Relaxed structures from a DFT study of Sb on Al's site at the 1/2⟨110⟩ edge dislocation in Al (Fm-3m)

They can include metastable forms and reference structures, such as a clean host or a free molecule. Learned potentials proposed many of the starting structures, and made any amorphous part.

The defect in the dipole's cell (Al743Sb), relaxed in PBEsol with the first 502 atoms held:
744
Lattice="44.2214 0 0 0.0733 27.8419 2.4589 0 0 9.8355" pbc="T T T"
Al 5.705 1.381 0.748
Al 17.616 1.38 0.744
Al 8.663 1.494 0.717
Al 11.652 1.538 0.703
Al 14.649 1.497 0.713
Al 29.39 0.795 0.841
Al 26.454 0.918 0.82
Al 23.516 1.069 0.798
Al 2.763 1.239 0.775
Al 20.571 1.227 0.774
Al 29.549 7.71 0.784
Al 32.38 7.662 0.786
Al 35.214 7.672 0.785
Al 38.047 7.735 0.78
Al 26.724 7.805 0.781
Al 40.875 7.838 0.775
Al 23.913 7.932 0.781
Al 43.688 7.966 0.775
Al 2.254 8.104 0.787
Al 21.132 8.079 0.795
Al 18.395 8.247 0.841
Al 4.997 8.258 0.827
Al 7.69 8.405 0.917
Al 15.707 8.394 0.939
Al 10.361 8.413 1.019
Al 13.035 8.398 1.031
Al 7.086 3.719 1.524
Al 16.238 3.718 1.517
Al 10.112 3.793 1.476
Al 13.195 3.79 1.47
Al 33.798 3.027 1.644
Al 27.994 3.139 1.628
Al 30.898 3.052 1.641
Al 36.697 3.073 1.636
Al 39.597 3.172 1.621
Al 25.085 3.265 1.61
Al 42.499 3.298 1.605
Al 1.188 3.435 1.587
Al 22.164 3.411 1.589
Al 4.118 3.578 1.564
Al 19.221 3.568 1.561
Al 30.992 10.008 1.591
Al 28.193 10.083 1.593
Al 25.406 10.202 1.598
Al 0.751 10.38 1.605
Al 22.637 10.352 1.61
Al 3.505 10.539 1.625
Al 19.889 10.521 1.634
Al 25.61 17.272 1.602
Al 22.864 17.443 1.628
Al 20.097 17.596 1.641
Al 6.101 17.719 1.649
Al 17.312 17.719 1.646
Al 8.904 17.8 1.65
Al 11.71 17.828 1.65
Al 14.514 17.8 1.649
Al 6.241 10.697 1.658
Al 17.155 10.689 1.668
Al 8.977 10.79 1.696
Al 11.7 10.8 1.716
Al 14.421 10.78 1.704
Al 11.655 6.036 2.095
Al 8.524 6.027 2.199
Al 14.783 6.018 2.173
Al 5.454 5.922 2.335
Al 17.883 5.912 2.322
Al 32.364 5.342 2.441
Al 29.497 5.393 2.436
Al 35.23 5.352 2.439
Al 38.097 5.42 2.431
Al 26.625 5.492 2.425
Al 40.967 5.527 2.42
Al 23.745 5.62 2.411
Al 43.842 5.652 2.407
Al 2.512 5.784 2.388
Al 20.845 5.761 2.386
Al 26.855 12.482 2.41
Al 24.095 12.63 2.425
Al 21.346 12.799 2.448
Al 24.37 19.717 2.442
Al 22.008 26.727 2.445
Al 4.394 26.88 2.424
Al 19.069 26.879 2.423
Al 7.321 27.003 2.404
Al 16.133 27.007 2.401
Al 4.802 12.976 2.467
Al 18.598 12.964 2.473
Al 7.563 13.094 2.491
Al 10.326 13.146 2.512
Al 13.083 13.143 2.515
Al 15.841 13.085 2.497
Al 21.592 19.866 2.459
Al 18.784 19.995 2.46
Al 7.463 20.091 2.46
Al 10.297 20.148 2.455
Al 13.13 20.15 2.454
Al 15.961 20.096 2.456
Al 27.911 26.417 2.5
Al 24.955 26.569 2.469
Al 22.045 1.147 3.245
Al 1.297 1.166 3.244
Al 4.233 1.311 3.221
Al 19.095 1.305 3.219
Al 7.181 1.444 3.191
Al 16.135 1.446 3.186
Al 10.153 1.526 3.166
Al 13.155 1.528 3.164
Al 30.964 7.679 3.245
Al 33.797 7.66 3.245
Al 36.631 7.697 3.241
Al 28.135 7.753 3.241
Al 39.463 7.782 3.236
Al 25.316 7.866 3.239
Al 42.284 7.9 3.233
Al 0.865 8.034 3.237
Al 22.517 8.003 3.244
Al 25.527 14.91 3.235
Al 30.859 0.752 3.307
Al 27.922 0.852 3.29
Al 24.986 0.992 3.268
Al 3.632 8.179 3.261
Al 19.757 8.16 3.271
Al 6.349 8.34 3.325
Al 17.047 8.333 3.343
Al 22.78 15.08 3.26
Al 20.027 15.244 3.281
Al 6.145 15.385 3.292
Al 17.263 15.379 3.293
Al 8.927 15.467 3.3
Al 11.709 15.494 3.305
Al 14.488 15.464 3.302
Al 26.151 21.96 3.344
Al 23.22 22.108 3.301
Al 20.329 22.245 3.282
Al 5.983 22.359 3.272
Al 8.851 22.444 3.263
Al 14.583 22.448 3.261
Al 17.453 22.364 3.269
Al 11.717 22.477 3.258
Al 9.027 8.428 3.433
Al 11.697 8.394 3.499
Al 14.37 8.41 3.452
Al 11.652 3.796 3.923
Al 2.65 3.506 4.036
Al 20.697 3.488 4.035
Al 17.735 3.647 4
Al 5.596 3.651 4.005
Al 8.59 3.769 3.958
Al 14.726 3.768 3.95
Al 32.348 3.03 4.102
Al 35.247 3.042 4.1
Al 29.447 3.089 4.094
Al 38.147 3.118 4.088
Al 26.541 3.199 4.078
Al 41.047 3.233 4.072
Al 23.627 3.337 4.059
Al 43.952 3.366 4.055
Al 29.592 10.04 4.051
Al 26.798 10.138 4.054
Al 24.019 10.274 4.062
Al 21.261 10.434 4.079
Al 2.13 10.458 4.072
Al 4.874 10.62 4.099
Al 18.521 10.609 4.109
Al 15.787 10.747 4.146
Al 7.609 10.757 4.136
Al 24.239 17.359 4.075
Al 21.483 17.522 4.095
Al 18.706 17.662 4.103
Al 7.502 17.765 4.108
Al 10.307 17.821 4.109
Al 13.113 17.821 4.108
Al 15.914 17.766 4.107
Al 24.828 24.307 4.126
Al 21.895 24.46 4.102
Al 4.472 24.598 4.084
Al 18.979 24.6 4.082
Al 7.372 24.71 4.068
Al 16.072 24.715 4.065
Al 10.271 24.779 4.057
Al 13.17 24.782 4.056
Al 10.341 10.801 4.169
Al 13.059 10.794 4.173
Al 10.096 6.039 4.586
Al 13.213 6.032 4.57
Al 6.968 5.985 4.738
Al 16.353 5.978 4.715
Al 19.376 5.836 4.822
Al 3.973 5.853 4.828
Al 11.724 27.094 4.846
Al 33.797 5.339 4.899
Al 28.062 5.438 4.89
Al 30.931 5.361 4.898
Al 36.663 5.38 4.894
Al 39.532 5.47 4.885
Al 25.187 5.554 4.878
Al 42.403 5.588 4.873
Al 1.063 5.718 4.858
Al 22.299 5.689 4.859
Al 28.239 12.423 4.863
Al 25.473 12.552 4.875
Al 22.72 12.714 4.894
Al 3.424 12.899 4.914
Al 19.973 12.884 4.919
Al 6.181 13.042 4.938
Al 17.221 13.032 4.944
Al 25.742 19.634 4.881
Al 22.986 19.793 4.912
Al 20.191 19.933 4.919
Al 6.047 20.046 4.921
Al 17.374 20.05 4.917
Al 8.88 20.126 4.916
Al 14.546 20.129 4.914
Al 11.713 20.156 4.913
Al 26.432 26.49 4.943
Al 23.481 26.648 4.915
Al 2.931 26.811 4.892
Al 20.538 26.804 4.893
Al 5.857 26.946 4.872
Al 17.601 26.947 4.871
Al 8.787 27.05 4.854
Al 14.664 27.054 4.852
Al 8.945 13.128 4.961
Al 14.462 13.121 4.967
Al 11.705 13.151 4.976
Al 8.663 1.494 5.635
Al 11.652 1.538 5.621
Al 14.649 1.497 5.631
Al 26.454 0.919 5.738
Al 23.516 1.069 5.716
Al 2.763 1.239 5.692
Al 20.571 1.227 5.692
Al 5.705 1.381 5.666
Al 17.616 1.38 5.662
Al 29.549 7.71 5.702
Al 32.38 7.662 5.704
Al 35.214 7.672 5.702
Al 38.047 7.735 5.698
Al 26.724 7.805 5.698
Al 40.875 7.838 5.693
Al 23.913 7.932 5.698
Al 43.688 7.966 5.693
Al 2.254 8.104 5.704
Al 21.132 8.079 5.712
Al 4.997 8.258 5.745
Al 26.903 14.833 5.681
Al 24.154 14.994 5.707
Al 21.405 15.164 5.73
Al 4.758 15.325 5.746
Al 18.647 15.317 5.747
Al 21.772 22.178 5.749
Al 18.89 22.308 5.734
Al 7.418 22.407 5.726
Al 16.018 22.412 5.723
Al 10.284 22.468 5.719
Al 13.15 22.47 5.718
Al 29.39 0.795 5.759
Al 18.395 8.247 5.759
Al 7.69 8.405 5.835
Al 7.536 15.433 5.756
Al 15.876 15.428 5.757
Al 10.318 15.488 5.762
Al 13.099 15.486 5.763
Al 24.678 22.036 5.776
Al 10.361 8.413 5.937
Al 13.035 8.397 5.948
Al 15.707 8.394 5.856
Al 7.086 3.719 6.442
Al 16.238 3.718 6.435
Al 10.112 3.792 6.393
Al 13.195 3.789 6.388
Al 27.994 3.139 6.546
Al 39.597 3.172 6.539
Al 25.085 3.265 6.528
Al 42.499 3.298 6.522
Al 1.188 3.435 6.505
Al 22.164 3.411 6.507
Al 4.118 3.578 6.481
Al 19.221 3.568 6.479
Al 30.992 10.008 6.509
Al 28.193 10.083 6.511
Al 25.406 10.202 6.516
Al 0.751 10.38 6.522
Al 22.637 10.352 6.528
Al 3.505 10.539 6.543
Al 25.61 17.272 6.52
Al 22.864 17.443 6.545
Al 20.435 24.532 6.55
Al 5.922 24.658 6.534
Al 17.525 24.662 6.532
Al 8.822 24.752 6.52
Al 11.72 24.79 6.514
Al 14.621 24.756 6.518
Al 33.798 3.027 6.561
Al 30.898 3.052 6.558
Al 36.697 3.073 6.554
Al 19.889 10.521 6.552
Al 6.241 10.697 6.576
Al 17.155 10.689 6.586
Al 8.977 10.79 6.614
Al 11.7 10.8 6.634
Al 14.421 10.78 6.622
Al 20.097 17.596 6.559
Al 6.101 17.719 6.567
Al 17.312 17.719 6.564
Al 8.904 17.8 6.567
Al 11.71 17.828 6.567
Al 14.514 17.8 6.566
Al 26.307 24.227 6.601
Al 23.359 24.385 6.572
Al 11.655 6.036 7.013
Al 8.525 6.027 7.116
Al 14.782 6.018 7.09
Al 17.883 5.912 7.24
Al 38.097 5.42 7.349
Al 26.625 5.492 7.343
Al 40.967 5.527 7.338
Al 23.745 5.62 7.328
Al 43.842 5.652 7.325
Al 2.512 5.784 7.306
Al 20.845 5.761 7.304
Al 5.454 5.922 7.253
Al 26.855 12.481 7.327
Al 24.095 12.63 7.343
Al 4.394 26.88 7.342
Al 19.069 26.879 7.341
Al 7.321 27.003 7.321
Al 16.133 27.007 7.319
Al 10.255 27.081 7.307
Al 13.195 27.084 7.307
Al 32.364 5.342 7.358
Al 29.497 5.393 7.354
Al 35.23 5.352 7.356
Al 21.346 12.799 7.365
Al 4.802 12.976 7.385
Al 18.598 12.964 7.391
Al 7.563 13.094 7.408
Al 10.326 13.146 7.43
Al 13.083 13.143 7.433
Al 15.841 13.085 7.415
Al 24.37 19.717 7.36
Al 21.592 19.866 7.376
Al 18.784 19.995 7.377
Al 7.463 20.091 7.377
Al 10.297 20.148 7.373
Al 13.13 20.15 7.372
Al 15.961 20.096 7.374
Al 27.911 26.417 7.418
Al 24.955 26.569 7.387
Al 22.008 26.727 7.363
Al 4.233 1.311 8.139
Al 19.095 1.305 8.136
Al 7.181 1.444 8.108
Al 16.135 1.446 8.104
Al 10.153 1.526 8.083
Al 13.154 1.528 8.081
Al 30.859 0.752 8.224
Al 27.922 0.852 8.207
Al 24.986 0.992 8.185
Al 22.045 1.147 8.163
Al 1.297 1.166 8.161
Al 30.964 7.68 8.162
Al 33.797 7.66 8.162
Al 36.631 7.697 8.159
Al 28.135 7.753 8.158
Al 39.463 7.782 8.153
Al 25.316 7.866 8.156
Al 42.284 7.9 8.15
Al 0.865 8.034 8.155
Al 22.518 8.003 8.161
Al 3.632 8.179 8.178
Al 19.757 8.159 8.188
Al 6.349 8.34 8.242
Al 25.527 14.91 8.153
Al 22.78 15.08 8.178
Al 20.027 15.244 8.198
Al 6.145 15.385 8.21
Al 17.263 15.379 8.211
Al 8.927 15.467 8.218
Al 11.709 15.494 8.223
Al 14.488 15.464 8.22
Al 23.22 22.108 8.219
Al 20.329 22.245 8.2
Al 5.983 22.359 8.19
Al 8.851 22.444 8.18
Al 14.583 22.448 8.178
Al 17.453 22.364 8.187
Al 11.717 22.477 8.176
Al 17.047 8.334 8.26
Al 26.151 21.96 8.262
Al 9.026 8.428 8.35
Al 11.697 8.394 8.416
Al 14.37 8.41 8.369
Al 11.652 3.796 8.841
Al 17.735 3.647 8.917
Al 5.597 3.651 8.922
Al 8.59 3.769 8.875
Al 14.726 3.768 8.867
Al 32.348 3.03 9.02
Al 35.247 3.042 9.017
Al 29.447 3.089 9.011
Al 38.147 3.118 9.005
Al 26.541 3.199 8.996
Al 41.047 3.233 8.989
Al 23.627 3.337 8.976
Al 43.952 3.366 8.972
Al 2.649 3.506 8.953
Al 20.697 3.488 8.953
Al 29.592 10.04 8.968
Al 26.798 10.138 8.971
Al 24.019 10.274 8.979
Al 21.261 10.434 8.996
Al 2.13 10.458 8.99
Al 4.874 10.62 9.017
Al 18.522 10.609 9.026
Al 24.239 17.359 8.993
Al 21.483 17.522 9.012
Al 18.706 17.662 9.021
Al 7.502 17.765 9.025
Al 10.307 17.821 9.026
Al 13.113 17.821 9.025
Al 15.914 17.766 9.024
Al 24.828 24.307 9.044
Al 21.895 24.46 9.019
Al 4.472 24.598 9.001
Al 18.979 24.6 8.999
Al 7.372 24.71 8.985
Al 16.072 24.715 8.983
Al 10.271 24.779 8.975
Al 13.17 24.782 8.974
Al 15.787 10.747 9.063
Al 7.609 10.757 9.053
Al 10.341 10.801 9.086
Al 13.059 10.794 9.09
Al 10.095 6.039 9.503
Al 13.213 6.032 9.488
Al 16.352 5.978 9.631
Al 19.376 5.836 9.739
Al 3.973 5.853 9.745
Al 6.968 5.985 9.654
Al 33.797 5.339 9.816
Al 28.062 5.438 9.807
Al 30.931 5.361 9.815
Al 36.663 5.38 9.811
Al 39.532 5.47 9.802
Al 25.187 5.554 9.795
Al 42.403 5.588 9.79
Al 1.063 5.718 9.775
Al 22.299 5.689 9.777
Al 28.239 12.423 9.78
Al 25.473 12.552 9.792
Al 22.72 12.714 9.812
Al 3.424 12.899 9.832
Al 19.973 12.884 9.837
Al 25.742 19.634 9.798
Al 22.986 19.793 9.829
Al 20.191 19.933 9.836
Al 6.047 20.046 9.838
Al 17.374 20.05 9.834
Al 8.88 20.126 9.833
Al 14.546 20.129 9.831
Al 11.713 20.156 9.83
Al 23.481 26.648 9.833
Al 2.931 26.811 9.81
Al 20.538 26.804 9.81
Al 5.857 26.946 9.79
Al 17.601 26.948 9.788
Al 8.787 27.05 9.771
Al 11.724 27.094 9.764
Al 14.664 27.054 9.77
Al 6.181 13.042 9.855
Al 17.221 13.032 9.861
Al 8.945 13.128 9.878
Al 14.462 13.122 9.884
Al 11.705 13.151 9.893
Al 26.432 26.49 9.86
Al 26.903 14.833 10.599
Al 24.154 14.994 10.624
Al 21.405 15.164 10.648
Al 7.418 22.407 10.643
Al 16.018 22.412 10.64
Al 10.284 22.468 10.636
Al 13.15 22.47 10.635
Al 4.758 15.325 10.664
Al 18.647 15.317 10.664
Al 7.536 15.433 10.673
Al 15.876 15.428 10.674
Al 10.318 15.488 10.68
Al 13.099 15.486 10.681
Al 24.677 22.036 10.693
Al 21.772 22.178 10.667
Al 18.89 22.308 10.651
Al 17.525 24.662 11.449
Al 8.822 24.751 11.437
Al 11.72 24.79 11.431
Al 14.621 24.756 11.435
Al 26.307 24.227 11.519
Al 23.359 24.385 11.489
Al 20.435 24.532 11.468
Al 5.922 24.658 11.452
Al 10.255 27.081 12.225
Al 13.195 27.084 12.224
Al 35.266 0.747 0.845
Al 38.203 0.831 0.831
Al 41.132 0.957 0.814
Al 44.056 1.095 0.794
Al 32.323 0.734 0.852
Al 31.066 17.023 1.531
Al 33.78 17 1.521
Al 36.506 16.97 1.542
Al 33.795 9.984 1.591
Al 36.601 10.019 1.592
Al 39.407 10.104 1.593
Al 42.2 10.228 1.596
Al 28.339 17.106 1.566
Al 39.28 17.057 1.585
Al 42.016 17.274 1.614
Al 0.544 17.444 1.636
Al 3.313 17.597 1.646
Al 32.408 19.415 2.203
Al 35.039 19.384 2.213
Al 29.761 19.41 2.286
Sb 37.808 19.538 2.347
Al 32.404 12.324 2.396
Al 35.183 12.324 2.399
Al 29.627 12.375 2.4
Al 37.968 12.375 2.408
Al 40.749 12.495 2.416
Al 43.513 12.653 2.428
Al 2.048 12.816 2.445
Al 27.089 19.544 2.389
Al 40.613 19.546 2.425
Al 1.47 26.74 2.444
Al 43.302 19.722 2.456
Al 1.84 19.866 2.466
Al 4.641 19.992 2.465
Al 30.875 26.311 2.528
Al 33.858 26.298 2.536
Al 36.862 26.344 2.514
Al 39.826 26.466 2.486
Al 42.763 26.596 2.463
Al 31.039 14.685 3.189
Al 33.797 14.663 3.185
Al 36.555 14.668 3.208
Al 28.28 14.766 3.211
Al 39.323 14.753 3.232
Al 42.077 14.93 3.248
Al 33.796 0.73 3.309
Al 36.735 0.784 3.297
Al 39.666 0.889 3.283
Al 42.598 1.029 3.266
Al 0.614 15.093 3.267
Al 3.375 15.252 3.282
Al 41.55 21.983 3.336
Al 0.24 22.116 3.303
Al 3.116 22.244 3.285
Al 29.193 21.826 3.466
Al 38.62 21.991 3.465
Al 32.321 21.786 3.584
Al 35.399 21.778 3.571
Al 32.439 17.02 3.981
Al 35.167 17.02 3.987
Al 29.709 17.054 4.007
Al 26.975 17.182 4.044
Al 32.394 9.99 4.05
Al 35.199 9.996 4.051
Al 38.004 10.055 4.053
Al 40.804 10.163 4.053
Al 43.589 10.302 4.058
Al 37.898 17.011 4.067
Al 40.623 17.212 4.066
Al 43.377 17.37 4.087
Al 1.922 17.525 4.103
Al 4.705 17.662 4.107
Al 42.884 24.331 4.123
Al 1.573 24.468 4.103
Al 30.809 24.043 4.211
Al 33.868 24.032 4.231
Al 27.794 24.149 4.164
Al 36.911 24.08 4.187
Al 39.974 24.241 4.169
Al 31.109 19.406 4.693
Al 33.783 19.423 4.658
Al 36.445 19.361 4.834
Al 28.439 19.461 4.799
Al 31.015 12.344 4.855
Al 33.795 12.319 4.855
Al 36.576 12.349 4.865
Al 39.359 12.433 4.874
Al 42.13 12.574 4.879
Al 0.67 12.734 4.893
Al 39.189 19.5 4.915
Al 41.903 19.655 4.902
Al 0.439 19.797 4.926
Al 3.232 19.931 4.926
Al 41.308 26.543 4.943
Al 44.229 26.668 4.913
Al 32.367 26.291 4.994
Al 35.364 26.312 4.983
Al 29.389 26.356 4.975
Al 38.341 26.398 4.961
Al 32.42 14.669 5.641
Al 38.202 0.83 5.749
Al 41.129 0.954 5.732
Al 44.057 1.096 5.715
Al 29.661 14.717 5.657
Al 35.176 14.671 5.65
Al 37.94 14.716 5.686
Al 40.7 14.851 5.697
Al 43.456 15.011 5.715
Al 1.993 15.175 5.733
Al 4.55 22.304 5.737
Al 32.326 0.731 5.767
Al 35.267 0.746 5.763
Al 40.094 21.931 5.84
Al 43.013 22.05 5.773
Al 1.68 22.18 5.752
Al 37.036 21.808 5.922
Al 27.651 21.884 5.85
Al 30.768 21.793 6.003
Al 33.86 21.782 6.054
Al 31.075 17.028 6.449
Al 33.797 17.014 6.44
Al 33.796 9.986 6.509
Al 36.601 10.02 6.511
Al 39.406 10.105 6.511
Al 42.199 10.232 6.513
Al 36.524 17.019 6.496
Al 28.341 17.107 6.483
Al 39.264 17.125 6.528
Al 42.005 17.287 6.533
Al 0.538 17.449 6.554
Al 3.311 17.597 6.564
Al 29.294 24.081 6.646
Al 38.445 24.125 6.617
Al 41.42 24.266 6.608
Al 0.116 24.399 6.572
Al 3.024 24.535 6.553
Al 32.335 24.032 6.689
Al 35.414 24.039 6.654
Al 32.438 19.418 7.118
Al 29.773 19.412 7.199
Al 35.104 19.399 7.168
Al 32.405 12.324 7.312
Al 35.185 12.329 7.316
Al 29.627 12.375 7.317
Al 37.968 12.383 7.328
Al 40.746 12.502 7.332
Al 43.513 12.652 7.343
Al 37.808 19.428 7.258
Al 27.095 19.545 7.306
Al 40.536 19.571 7.328
Al 2.048 12.816 7.362
Al 43.272 19.724 7.374
Al 1.831 19.866 7.385
Al 4.639 19.992 7.383
Al 30.873 26.312 7.447
Al 33.872 26.289 7.447
Al 36.859 26.349 7.424
Al 39.821 26.457 7.407
Al 42.767 26.599 7.387
Al 1.469 26.739 7.361
Al 31.039 14.684 8.105
Al 33.796 14.662 8.101
Al 36.556 14.688 8.127
Al 28.279 14.766 8.127
Al 39.32 14.782 8.15
Al 33.795 0.73 8.227
Al 36.736 0.782 8.217
Al 39.668 0.891 8.199
Al 42.593 1.023 8.181
Al 42.081 14.923 8.164
Al 0.615 15.091 8.183
Al 3.375 15.253 8.199
Al 0.236 22.114 8.221
Al 3.115 22.243 8.203
Al 38.541 21.859 8.338
Al 41.552 21.979 8.26
Al 29.194 21.823 8.382
Al 35.42 21.816 8.432
Al 32.327 21.785 8.515
Al 32.43 17.013 8.899
Al 35.15 17.015 8.917
Al 29.706 17.054 8.922
Al 32.393 9.989 8.967
Al 35.198 9.993 8.968
Al 38.005 10.055 8.969
Al 40.805 10.161 8.969
Al 43.589 10.301 8.975
Al 37.889 17.082 8.97
Al 26.975 17.182 8.962
Al 40.641 17.194 8.982
Al 43.384 17.366 9.004
Al 1.924 17.525 9.018
Al 4.705 17.662 9.025
Al 42.878 24.327 9.046
Al 1.569 24.466 9.021
Al 30.806 24.041 9.131
Al 33.873 24.039 9.141
Al 27.794 24.148 9.081
Al 36.928 24.107 9.08
Al 39.928 24.185 9.067
Al 31.1 19.405 9.604
Al 33.763 19.413 9.582
Al 36.429 19.442 9.593
Al 28.436 19.46 9.717
Al 39.19 19.484 9.684
Al 31.014 12.341 9.773
Al 33.792 12.313 9.77
Al 36.575 12.343 9.778
Al 39.361 12.431 9.785
Al 42.134 12.566 9.794
Al 0.672 12.732 9.811
Al 41.897 19.641 9.818
Al 0.437 19.796 9.837
Al 3.232 19.931 9.843
Al 44.228 26.667 9.832
Al 32.367 26.292 9.908
Al 35.364 26.314 9.902
Al 29.389 26.356 9.893
Al 38.347 26.4 9.875
Al 41.293 26.523 9.852
Al 29.658 14.715 10.575
Al 32.413 14.662 10.559
Al 35.169 14.653 10.566
Al 37.939 14.697 10.589
Al 40.709 14.83 10.611
Al 43.462 15.004 10.634
Al 1.995 15.173 10.651
Al 40.067 21.904 10.743
Al 43.009 22.043 10.695
Al 1.678 22.179 10.669
Al 4.55 22.304 10.655
Al 27.652 21.883 10.768
Al 36.935 21.931 10.795
Al 30.765 21.79 10.923
Al 33.887 21.788 10.961
Al 38.446 24.137 11.54
Al 41.408 24.256 11.51
Al 0.115 24.397 11.49
Al 3.023 24.534 11.469
Al 32.339 24.029 11.6
Al 29.293 24.081 11.564
Al 35.379 24.069 11.6
